Relaxed structures from a DFT study of MoOI3 adsorbed on Mo(110)

They can include metastable forms and reference structures, such as a clean host or a free molecule. Learned potentials proposed many of the starting structures, and made any amorphous part.

A slab (I3Mo65O), relaxed in rev-vdW-DF2 with the first 32 atoms held:
69
Lattice="10.9074 0 0 -3.6358 10.2836 0 0 0 22.5" pbc="T T F"
Mo 0 0 6
Mo 2.727 0 6
Mo 5.454 0 6
Mo 8.181 0 6
Mo -0.909 2.571 6
Mo 1.818 2.571 6
Mo 4.545 2.571 6
Mo 7.272 2.571 6
Mo -1.818 5.142 6
Mo 0.909 5.142 6
Mo 3.636 5.142 6
Mo 6.363 5.142 6
Mo -2.727 7.713 6
Mo 0 7.713 6
Mo 2.727 7.713 6
Mo 5.454 7.713 6
Mo 0.909 1.285 8.226
Mo 3.636 1.285 8.226
Mo 6.363 1.285 8.226
Mo 9.089 1.285 8.226
Mo 0 3.856 8.226
Mo 2.727 3.856 8.226
Mo 5.454 3.856 8.226
Mo 8.181 3.856 8.226
Mo -0.909 6.427 8.226
Mo 1.818 6.427 8.226
Mo 4.545 6.427 8.226
Mo 7.272 6.427 8.226
Mo -1.818 8.998 8.226
Mo 0.909 8.998 8.226
Mo 3.636 8.998 8.226
Mo 6.363 8.998 8.226
Mo 0.028 0.023 10.435
Mo 1.801 2.583 10.431
Mo 3.623 5.108 10.435
Mo 2.731 0.009 10.479
Mo 4.538 2.563 10.479
Mo 7.267 2.569 10.457
Mo 9.993 2.573 10.465
Mo 0.905 5.146 10.465
Mo 6.348 5.137 10.472
Mo 9.066 5.159 10.475
Mo -2.728 7.728 10.472
Mo 0.001 7.718 10.457
Mo 2.735 7.697 10.455
Mo 5.473 7.699 10.468
Mo 1.824 10.279 10.454
Mo 4.562 10.282 10.455
Mo 0.868 1.333 12.599
Mo 3.656 1.272 12.574
Mo 6.363 1.282 12.613
Mo 9.053 1.333 12.595
Mo 5.517 3.794 12.634
Mo -0.005 3.86 12.616
Mo 2.668 3.879 12.599
Mo 8.177 3.876 12.618
Mo -0.929 6.424 12.618
Mo 1.761 6.446 12.595
Mo 4.472 6.407 12.643
Mo -1.738 8.96 12.634
Mo 0.912 8.999 12.613
Mo 6.358 9.073 12.642
Mo 3.656 8.984 12.652
Mo 7.323 6.391 12.882
Mo 5.4 7.75 14.542
O 6.946 6.658 14.756
I 4.088 4.43 14.965
I -2.818 10.092 14.964
I 3.186 9.318 15.397

A slab (I3Mo65O), relaxed in rev-vdW-DF2 with the first 32 atoms held:
69
Lattice="10.9074 0 0 -3.6358 10.2836 0 0 0 22.5" pbc="T T F"
Mo 0 0 6
Mo 2.727 0 6
Mo 5.454 0 6
Mo 8.181 0 6
Mo -0.909 2.571 6
Mo 1.818 2.571 6
Mo 4.545 2.571 6
Mo 7.272 2.571 6
Mo -1.818 5.142 6
Mo 0.909 5.142 6
Mo 3.636 5.142 6
Mo 6.363 5.142 6
Mo -2.727 7.713 6
Mo 0 7.713 6
Mo 2.727 7.713 6
Mo 5.454 7.713 6
Mo 0.909 1.285 8.226
Mo 3.636 1.285 8.226
Mo 6.363 1.285 8.226
Mo 9.089 1.285 8.226
Mo 0 3.856 8.226
Mo 2.727 3.856 8.226
Mo 5.454 3.856 8.226
Mo 8.181 3.856 8.226
Mo -0.909 6.427 8.226
Mo 1.818 6.427 8.226
Mo 4.545 6.427 8.226
Mo 7.272 6.427 8.226
Mo -1.818 8.998 8.226
Mo 0.909 8.998 8.226
Mo 3.636 8.998 8.226
Mo 6.363 8.998 8.226
Mo 2.749 0.01 10.443
Mo 6.35 5.106 10.435
Mo 0.02 7.747 10.441
Mo 5.466 0.02 10.466
Mo 8.184 0 10.463
Mo 1.815 2.572 10.454
Mo 4.539 2.552 10.453
Mo 7.264 2.553 10.461
Mo 9.99 2.576 10.486
Mo 0.917 5.15 10.457
Mo 3.633 5.136 10.467
Mo 9.062 5.125 10.467
Mo -2.697 7.717 10.467
Mo 2.731 7.717 10.476
Mo 5.449 7.725 10.464
Mo -3.622 10.274 10.483
Mo 0.948 1.237 12.599
Mo 3.609 1.245 12.606
Mo 6.37 1.292 12.594
Mo 9.119 1.283 12.618
Mo 0.073 3.785 12.642
Mo 2.689 3.841 12.6
Mo 5.488 3.831 12.618
Mo -0.822 6.424 12.59
Mo 7.179 6.444 12.594
Mo 0.842 9.014 12.616
Mo 3.683 8.989 12.613
Mo 8.157 3.949 12.723
Mo 1.909 6.378 12.672
Mo 4.467 6.455 12.67
Mo -1.875 8.989 12.711
Mo 6.288 9.035 12.669
O 7.713 8.03 13.973
Mo 8.665 6.058 14.509
I 5.659 5.426 15.033
I 0.597 7.348 14.986
I 9.578 3.475 15.162

A slab (I3Mo65O), relaxed in rev-vdW-DF2 with the first 32 atoms held:
69
Lattice="10.9074 0 0 -3.6358 10.2836 0 0 0 22.5" pbc="T T F"
Mo 0 0 6
Mo 2.727 0 6
Mo 5.454 0 6
Mo 8.181 0 6
Mo -0.909 2.571 6
Mo 1.818 2.571 6
Mo 4.545 2.571 6
Mo 7.272 2.571 6
Mo -1.818 5.142 6
Mo 0.909 5.142 6
Mo 3.636 5.142 6
Mo 6.363 5.142 6
Mo -2.727 7.713 6
Mo 0 7.713 6
Mo 2.727 7.713 6
Mo 5.454 7.713 6
Mo 0.909 1.285 8.226
Mo 3.636 1.285 8.226
Mo 6.363 1.285 8.226
Mo 9.089 1.285 8.226
Mo 0 3.856 8.226
Mo 2.727 3.856 8.226
Mo 5.454 3.856 8.226
Mo 8.181 3.856 8.226
Mo -0.909 6.427 8.226
Mo 1.818 6.427 8.226
Mo 4.545 6.427 8.226
Mo 7.272 6.427 8.226
Mo -1.818 8.998 8.226
Mo 0.909 8.998 8.226
Mo 3.636 8.998 8.226
Mo 6.363 8.998 8.226
Mo 2.746 0.029 10.438
Mo 1.818 2.586 10.445
Mo 3.612 5.138 10.45
Mo 0.012 0.004 10.457
Mo 5.47 0.01 10.452
Mo -0.907 2.564 10.479
Mo 4.555 2.567 10.477
Mo 7.286 2.553 10.453
Mo 6.347 5.122 10.455
Mo 9.064 5.13 10.483
Mo 0.906 5.15 10.469
Mo -2.721 7.694 10.465
Mo -0.003 7.726 10.457
Mo 2.728 7.713 10.479
Mo 5.45 7.71 10.457
Mo 4.55 10.276 10.467
Mo 3.649 1.273 12.577
Mo 6.4 1.308 12.622
Mo 9.069 1.329 12.608
Mo 0.097 3.768 12.596
Mo 5.472 3.827 12.566
Mo 2.733 3.865 12.609
Mo 4.54 6.433 12.638
Mo 7.202 6.411 12.649
Mo -1.798 9.042 12.627
Mo 0.927 8.995 12.625
Mo 3.624 9.031 12.603
Mo 6.356 8.994 12.61
Mo 0.899 1.295 12.683
Mo 8.227 3.862 12.707
Mo -0.871 6.368 12.682
Mo 1.82 6.378 12.658
O 8.552 5.541 13.993
Mo -2.379 7.625 14.533
I 0.542 7.42 15.073
I 5.705 7.538 15.068
I 1.434 0.125 15.255

A slab (I3Mo65O), relaxed in rev-vdW-DF2 with the first 32 atoms held:
69
Lattice="10.9074 0 0 -3.6358 10.2836 0 0 0 22.5" pbc="T T F"
Mo 0 0 6
Mo 2.727 0 6
Mo 5.454 0 6
Mo 8.181 0 6
Mo -0.909 2.571 6
Mo 1.818 2.571 6
Mo 4.545 2.571 6
Mo 7.272 2.571 6
Mo -1.818 5.142 6
Mo 0.909 5.142 6
Mo 3.636 5.142 6
Mo 6.363 5.142 6
Mo -2.727 7.713 6
Mo 0 7.713 6
Mo 2.727 7.713 6
Mo 5.454 7.713 6
Mo 0.909 1.285 8.226
Mo 3.636 1.285 8.226
Mo 6.363 1.285 8.226
Mo 9.089 1.285 8.226
Mo 0 3.856 8.226
Mo 2.727 3.856 8.226
Mo 5.454 3.856 8.226
Mo 8.181 3.856 8.226
Mo -0.909 6.427 8.226
Mo 1.818 6.427 8.226
Mo 4.545 6.427 8.226
Mo 7.272 6.427 8.226
Mo -1.818 8.998 8.226
Mo 0.909 8.998 8.226
Mo 3.636 8.998 8.226
Mo 6.363 8.998 8.226
Mo 2.752 0.034 10.435
Mo 7.25 2.564 10.448
Mo -2.723 7.713 10.448
Mo 0.02 7.727 10.417
Mo 0.011 0.003 10.489
Mo 5.471 0.004 10.452
Mo -0.909 2.583 10.49
Mo 1.794 2.581 10.473
Mo 4.54 2.562 10.462
Mo 0.903 5.139 10.462
Mo 3.634 5.131 10.476
Mo 6.341 5.121 10.462
Mo 9.075 5.146 10.476
Mo 2.716 7.715 10.456
Mo 5.448 7.71 10.469
Mo 4.549 10.274 10.465
Mo -1.728 8.982 12.544
Mo 3.635 1.295 12.559
Mo 6.367 1.308 12.607
Mo 9.014 1.318 12.589
Mo 2.688 3.846 12.599
Mo 5.494 3.84 12.633
Mo 8.204 3.855 12.647
Mo -0.901 6.425 12.626
Mo 1.796 6.419 12.585
Mo 4.444 6.488 12.642
Mo 3.673 9.006 12.621
Mo 0.839 1.235 12.71
Mo 0.056 3.789 12.684
Mo 7.215 6.434 12.658
Mo 0.948 8.986 12.67
Mo 6.309 9.06 12.732
O -3.077 9.704 14.009
Mo -2.513 7.703 14.455
I -1.431 4.961 15.031
I 5.479 5.405 14.986
I 0.066 8.945 15.356

A slab (I3Mo65O), relaxed in rev-vdW-DF2 with the first 32 atoms held:
69
Lattice="10.9074 0 0 -3.6358 10.2836 0 0 0 22.5" pbc="T T F"
Mo 0 0 6
Mo 2.727 0 6
Mo 5.454 0 6
Mo 8.181 0 6
Mo -0.909 2.571 6
Mo 1.818 2.571 6
Mo 4.545 2.571 6
Mo 7.272 2.571 6
Mo -1.818 5.142 6
Mo 0.909 5.142 6
Mo 3.636 5.142 6
Mo 6.363 5.142 6
Mo -2.727 7.713 6
Mo 0 7.713 6
Mo 2.727 7.713 6
Mo 5.454 7.713 6
Mo 0.909 1.285 8.226
Mo 3.636 1.285 8.226
Mo 6.363 1.285 8.226
Mo 9.089 1.285 8.226
Mo 0 3.856 8.226
Mo 2.727 3.856 8.226
Mo 5.454 3.856 8.226
Mo 8.181 3.856 8.226
Mo -0.909 6.427 8.226
Mo 1.818 6.427 8.226
Mo 4.545 6.427 8.226
Mo 7.272 6.427 8.226
Mo -1.818 8.998 8.226
Mo 0.909 8.998 8.226
Mo 3.636 8.998 8.226
Mo 6.363 8.998 8.226
Mo 1.794 2.539 10.441
Mo 9.989 2.558 10.443
Mo 3.658 5.175 10.44
Mo 2.736 7.726 10.444
Mo 4.547 10.282 10.446
Mo 5.448 0.014 10.484
Mo 4.524 2.587 10.481
Mo 7.257 2.572 10.485
Mo -1.81 5.135 10.458
Mo 0.902 5.147 10.451
Mo 6.372 5.154 10.453
Mo -2.718 7.705 10.479
Mo 0.008 7.708 10.458
Mo 5.46 7.727 10.473
Mo -0.917 10.27 10.451
Mo 7.261 10.273 10.474
Mo 0.863 1.31 12.625
Mo 9.078 1.289 12.617
Mo 2.692 3.882 12.568
Mo 8.214 3.859 12.6
Mo -0.939 6.449 12.624
Mo 7.28 6.402 12.601
Mo 4.506 6.461 12.626
Mo -1.789 9.001 12.602
Mo 0.919 8.966 12.6
Mo 3.63 9.009 12.616
Mo 6.341 9.014 12.582
Mo 3.673 1.2 12.699
Mo 6.462 1.216 12.659
Mo -0.04 3.895 12.657
Mo 5.545 3.851 12.7
Mo 1.769 6.452 12.656
O 5.148 2.147 13.96
Mo 3.518 3.285 14.625
I 1.159 4.958 15.141
I 2.099 0.908 15.168
I 5.283 5.415 15.171
